Relaxed crystal structures

MoONCl (P21/m), relaxed in r2SCAN+D4:
{"group": "P2_1/m", "cell": {"a": 4.374, "b": 3.663, "c": 9.43, "beta": 103.42}, "sites": [["Mo", "2e", 0.1876, 0.25, 0.1316], ["N", "2e", 0.053, 0.75, 0.0869], ["O", "2e", 0.576, 0.25, 0.137], ["Cl", "2e", 0.1805, 0.25, 0.3715]]}

MoONCl (P21/m), relaxed in r2SCAN+D4:
{"group": "P2_1/m", "cell": {"a": 4.18, "b": 3.724, "c": 9.667, "beta": 101.45}, "sites": [["Mo", "2e", 0.1662, 0.25, 0.1372], ["O", "2e", 0.0462, 0.75, 0.0865], ["N", "2e", 0.5606, 0.25, 0.136], ["Cl", "2e", 0.1841, 0.25, 0.3724]]}

ZnMoO2Br4 (C2), relaxed in r2SCAN+D4:
{"group": "C2", "cell": {"a": 5.459, "b": 5.499, "c": 13.663, "beta": 101.69}, "sites": [["Mo", "2a", 0, 0.064, 0], ["Zn", "2b", 0, 0.7279, 0.5], ["O", "4c", 0.2459, 0.2625, 0.0001], ["Br", "4c", 0.0914, 0.9748, 0.1798], ["Br", "4c", 0.1946, 0.4779, 0.3909]]}

MoSe2 (P63/mmc), relaxed in r2SCAN+D4:
{"group": "P6_3/mmc", "cell": {"a": 3.333, "c": 14.292}, "sites": [["Mo", "2c", "1/3", "2/3", 0.25], ["Se", "4e", 0, 0, 0.1347]]}
